Relaxed crystal structures

RuIrO5 (P4/nmm), relaxed in r2SCAN+rVV10:
{"group": "P4/nmm", "origin": 2, "cell": {"a": 4.96, "c": 7.387}, "sites": [["Ru", "2c", 0.25, 0.25, 0.2776], ["Ir", "2a", 0.75, 0.25, 0], ["O", "2c", 0.25, 0.25, 0.5016], ["O", "8j", 0.0101, 0.0101, 0.1579]]}

RuIrO5 (Cc), relaxed in r2SCAN+rVV10:
{"group": "Cc", "cell": {"a": 12.186, "b": 4.674, "c": 5.236, "beta": 101.11}, "sites": [["Ru", "4a", 0.141, 0.2563, 0.28], ["Ir", "4a", 0.86, 0.7406, 0.7109], ["O", "4a", 0.0036, 0.0762, 0.2495], ["O", "4a", 0.1014, 0.5681, 0.4611], ["O", "4a", 0.9096, 0.4275, 0.5416], ["O", "4a", 0.3015, 0.419, 0.3671], ["O", "4a", 0.7048, 0.5802, 0.627]]}

RuIrO5 (Cmcm), relaxed in r2SCAN+rVV10:
{"group": "Cmcm", "cell": {"a": 3.085, "b": 16.864, "c": 6.375}, "sites": [["Ir", "4c", 0, 0.0911, 0.25], ["Ru", "4c", 0, 0.3971, 0.25], ["O", "4c", 0, 0.6603, 0.25], ["O", "4c", 0, 0.5159, 0.25], ["O", "4c", 0, 0.2979, 0.25], ["O", "8f", 0, 0.091, 0.5573]]}

RuIrO5 (P42/mnm), relaxed in r2SCAN+rVV10:
{"group": "P4_2/mnm", "cell": {"a": 4.47, "c": 15.537}, "sites": [["Ir", "4e", 0, 0, 0.2], ["Ru", "4e", 0, 0, 0.4055], ["O", "4f", 0.3109, 0.3109, 0], ["O", "8j", 0.3045, 0.3045, 0.2022], ["O", "8j", 0.2835, 0.2835, 0.3879]]}

RuIrO5 (P-1), relaxed in r2SCAN+rVV10:
{"group": "P-1", "cell": {"a": 6.525, "b": 4.682, "c": 5.235, "alpha": 89.84, "beta": 100.69, "gamma": 111.03}, "sites": [["Ru", "2i", 0.275, 0.3961, 0.2855], ["Ir", "2i", 0.2859, 0.8852, 0.7842], ["O", "2i", 0.0016, 0.076, 0.2524], ["O", "2i", 0.1884, 0.6653, 0.4572], ["O", "2i", 0.1953, 0.5263, 0.9622], ["O", "2i", 0.5959, 0.7176, 0.3716], ["O", "2i", 0.5986, 0.8821, 0.8695]]}

RuIrO5 (P21/c), relaxed in r2SCAN+rVV10:
{"group": "P2_1/n", "cell": {"a": 7.557, "b": 4.514, "c": 9.75, "beta": 109.74}, "sites": [["Ru", "4e", 0.3781, -0.0008, 0.1913], ["Ir", "4e", 0.7928, 0.0164, 0.3968], ["O", "4e", 0.9438, 0.3154, 0.1477], ["O", "4e", 0.3242, 0.2687, 0.3188], ["O", "4e", 0.749, 0.2883, 0.522], ["O", "4e", 0.1324, 0.2796, 0.7208], ["O", "4e", 0.5438, 0.2932, 0.9339]]}

RuIrO5 (C2/m), relaxed in r2SCAN+rVV10:
{"group": "C2/m", "cell": {"a": 8.817, "b": 6.403, "c": 11.127, "beta": 97.77}, "sites": [["Ru", "4i", 0.8112, 0, 0.1927], ["Ir", "4i", 0.6052, 0, 0.4069], ["Ir", "4i", 0.3989, 0, 0.105], ["Ru", "4i", 0.1905, 0, 0.3043], ["O", "4i", 0.1879, 0, 0.1354], ["O", "4i", 0.9842, 0, 0.3089], ["O", "4i", 0.77, 0, 0.5255], ["O", "4i", 0.5818, 0, 0.7165], ["O", "4i", 0.3819, 0, 0.926], ["O", "8j", 0.3922, 0.2901, 0.1063], ["O", "8j", 0.2027, 0.31, 0.2984], ["O", "4h", 0, 0.3092, 0.5]]}

RuIrO4 (Cmmm), relaxed in r2SCAN+rVV10:
{"group": "Cmmm", "cell": {"a": 6.322, "b": 6.327, "c": 3.135}, "sites": [["Ru", "2a", 0, 0, 0], ["Ir", "2c", 0.5, 0, 0.5], ["O", "4g", 0.3071, 0, 0], ["O", "4j", 0, 0.1917, 0.5]]}

RuIrO5 (Cmc21), relaxed in r2SCAN+rVV10:
{"group": "Cmc2_1", "cell": {"a": 3.051, "b": 23.115, "c": 4.388}, "sites": [["Ir", "4a", 0, 0.2999, 0], ["Ru", "4a", 0, 0.9064, 0.4785], ["O", "4a", 0, 0.3614, 0.3043], ["O", "4a", 0, 0.2373, 0.7037], ["O", "4a", 0, 0.8364, 0.7929], ["O", "4a", 0, 0.9609, 0.2318], ["O", "4a", 0, 0.4286, 0.7235]]}

RuIrO5 (Pmn21), relaxed in r2SCAN+rVV10:
{"group": "Pmn2_1", "cell": {"a": 3.117, "b": 57.002, "c": 4.45}, "sites": [["Ir", "2a", 0, 0.02, -0.0004], ["Ir", "2a", 0, 0.0988, -0.0014], ["Ir", "2a", 0, 0.1779, -0.0011], ["Ir", "2a", 0, 0.2569, -0.0006], ["Ir", "2a", 0, 0.3357, 0], ["Ru", "2a", 0, 0.9406, -0.0019], ["Ru", "2a", 0, 0.8616, -0.0014], ["Ru", "2a", 0, 0.7826, -0.0007], ["Ru", "2a", 0, 0.7035, -0.0003], ["Ru", "2a", 0, 0.6221, 0.9848], ["O", "2a", 0, 0.0443, 0.3039], ["O", "2a", 0, 0.9953, 0.6926], ["O", "2a", 0, 0.1233, 0.3049], ["O", "2a", 0, 0.0745, 0.6919], ["O", "2a", 0, 0.2023, 0.3057], ["O", "2a", 0, 0.1535, 0.6922], ["O", "2a", 0, 0.2814, 0.3063], ["O", "2a", 0, 0.2325, 0.693], ["O", "2a", 0, 0.3599, 0.313], ["O", "2a", 0, 0.3114, 0.694], ["O", "2a", 0, 0.9649, 0.3035], ["O", "2a", 0, 0.9164, 0.6933], ["O", "2a", 0, 0.886, 0.3036], ["O", "2a", 0, 0.8373, 0.6936], ["O", "2a", 0, 0.8069, 0.3043], ["O", "2a", 0, 0.7582, 0.6944], ["O", "2a", 0, 0.7279, 0.3046], ["O", "2a", 0, 0.6793, 0.6965], ["O", "2a", 0, 0.6496, 0.3011], ["O", "2a", 0, 0.5999, 0.7423], ["O", "2a", 0, 0.3869, 0.722], ["O", "2a", 0, 0.4348, 0.6136], ["O", "2a", 0, 0.4407, 0.8736], ["O", "2a", 0, 0.5152, 0.6002], ["O", "2a", 0, 0.5259, 0.8333]]}

RuIrO5 (P21/c), relaxed in r2SCAN+rVV10:
{"group": "P2_1/c", "cell": {"a": 12.201, "b": 4.683, "c": 5.225, "beta": 101}, "sites": [["Ir", "2a", 0, 0, 0], ["Ir", "2d", 0.5, 0, 0.5], ["Ru", "4e", 0.2825, 0.0056, 0.0633], ["O", "4e", 0.1457, 0.8297, 0.0381], ["O", "4e", 0.0478, 0.3265, 0.8327], ["O", "4e", 0.2436, 0.3172, 0.246], ["O", "4e", 0.442, 0.169, 0.1545], ["O", "4e", 0.3486, 0.8263, 0.4052]]}

RuIrO5 (P21/c), relaxed in r2SCAN+rVV10:
{"group": "P2_1/c", "cell": {"a": 12.726, "b": 4.424, "c": 5.468, "beta": 103.42}, "sites": [["Ir", "4e", 0.1048, -0.001, 0.2208], ["Ru", "4e", 0.3236, 0.0051, 0.6498], ["O", "4e", 0.0385, 0.1986, 0.896], ["O", "4e", 0.1694, 0.8032, 0.5433], ["O", "4e", 0.2433, 0.218, 0.3389], ["O", "4e", 0.3643, 0.7713, 0.9352], ["O", "4e", 0.4272, 0.2527, 0.6916]]}

RuIrO5 (P21), relaxed in r2SCAN+rVV10:
{"group": "P2_1", "cell": {"a": 5.48, "b": 4.493, "c": 12.924, "beta": 101.94}, "sites": [["Ir", "2a", 0.5355, 0, 0.895], ["Ir", "2a", 0.9554, 0.0099, 0.104], ["Ru", "2a", 0.3673, -0.0239, 0.3022], ["Ru", "2a", 0.77, -0.0186, 0.5081], ["O", "2a", 0.9483, 0.2996, 0.7663], ["O", "2a", 0.33, 0.6543, 0.6232], ["O", "2a", 0.3536, 0.2951, 0.9641], ["O", "2a", 0.7301, 0.7122, 0.8323], ["O", "2a", 0.7675, 0.2903, 0.1562], ["O", "2a", 0.1454, 0.7064, 0.041], ["O", "2a", 0.2017, 0.2443, 0.3732], ["O", "2a", 0.5341, 0.7194, 0.2326], ["O", "2a", 0.547, 0.2491, 0.5659], ["O", "2a", 0.9631, 0.7131, 0.4452]]}

RuIrO5 (Pmn21), relaxed in r2SCAN+rVV10:
{"group": "Pmn2_1", "cell": {"a": 3.106, "b": 34.363, "c": 4.43}, "sites": [["Ir", "2a", 0, 0.0333, 0.0017], ["Ir", "2a", 0, 0.165, 0], ["Ir", "2a", 0, 0.2966, -0.0004], ["Ru", "2a", 0, 0.9009, -0.0001], ["Ru", "2a", 0, 0.7688, -0.0002], ["Ru", "2a", 0, 0.633, 0.9839], ["O", "2a", 0, 0.0741, 0.3035], ["O", "2a", 0, 0.992, 0.6966], ["O", "2a", 0, 0.206, 0.304], ["O", "2a", 0, 0.1241, 0.6961], ["O", "2a", 0, 0.3371, 0.3111], ["O", "2a", 0, 0.2559, 0.6963], ["O", "2a", 0, 0.9417, 0.3037], ["O", "2a", 0, 0.8602, 0.6968], ["O", "2a", 0, 0.8098, 0.3032], ["O", "2a", 0, 0.7284, 0.6982], ["O", "2a", 0, 0.679, 0.299], ["O", "2a", 0, 0.596, 0.7422], ["O", "2a", 0, 0.3818, 0.7236], ["O", "2a", 0, 0.4619, 0.6115], ["O", "2a", 0, 0.4693, 0.8774]]}

RuIrO5 (P21/c), relaxed in r2SCAN+U+rVV10:
{"group": "P2_1/c", "cell": {"a": 12.227, "b": 4.694, "c": 5.23, "beta": 101.12}, "sites": [["Ir", "2a", 0, 0, 0], ["Ir", "2d", 0.5, 0, 0.5], ["Ru", "4e", 0.2829, 0.0056, 0.0641], ["O", "4e", 0.1451, 0.8321, 0.0374], ["O", "4e", 0.0467, 0.3268, 0.8325], ["O", "4e", 0.2429, 0.3219, 0.2415], ["O", "4e", 0.4423, 0.1705, 0.1541], ["O", "4e", 0.3485, 0.8279, 0.4068]]}

RuIrO5 (C2221), relaxed in r2SCAN+rVV10:
{"group": "C222_1", "cell": {"a": 4.608, "b": 14.506, "c": 4.372}, "sites": [["Ru", "4b", 0, 0.0879, 0.25], ["Ir", "4b", 0, 0.3055, 0.25], ["O", "4a", 0.8247, 0, 0], ["O", "8c", 0.1711, 0.1993, 0.4682], ["O", "8c", 0.1922, 0.3979, 0.4843]]}

RuIrO5 (C2221), relaxed in r2SCAN+U+rVV10:
{"group": "C222_1", "cell": {"a": 4.632, "b": 14.445, "c": 4.39}, "sites": [["Ru", "4b", 0, 0.0881, 0.25], ["Ir", "4b", 0, 0.3056, 0.25], ["O", "4a", 0.8241, 0, 0], ["O", "8c", 0.1703, 0.1995, 0.474], ["O", "8c", 0.1828, 0.398, 0.4864]]}
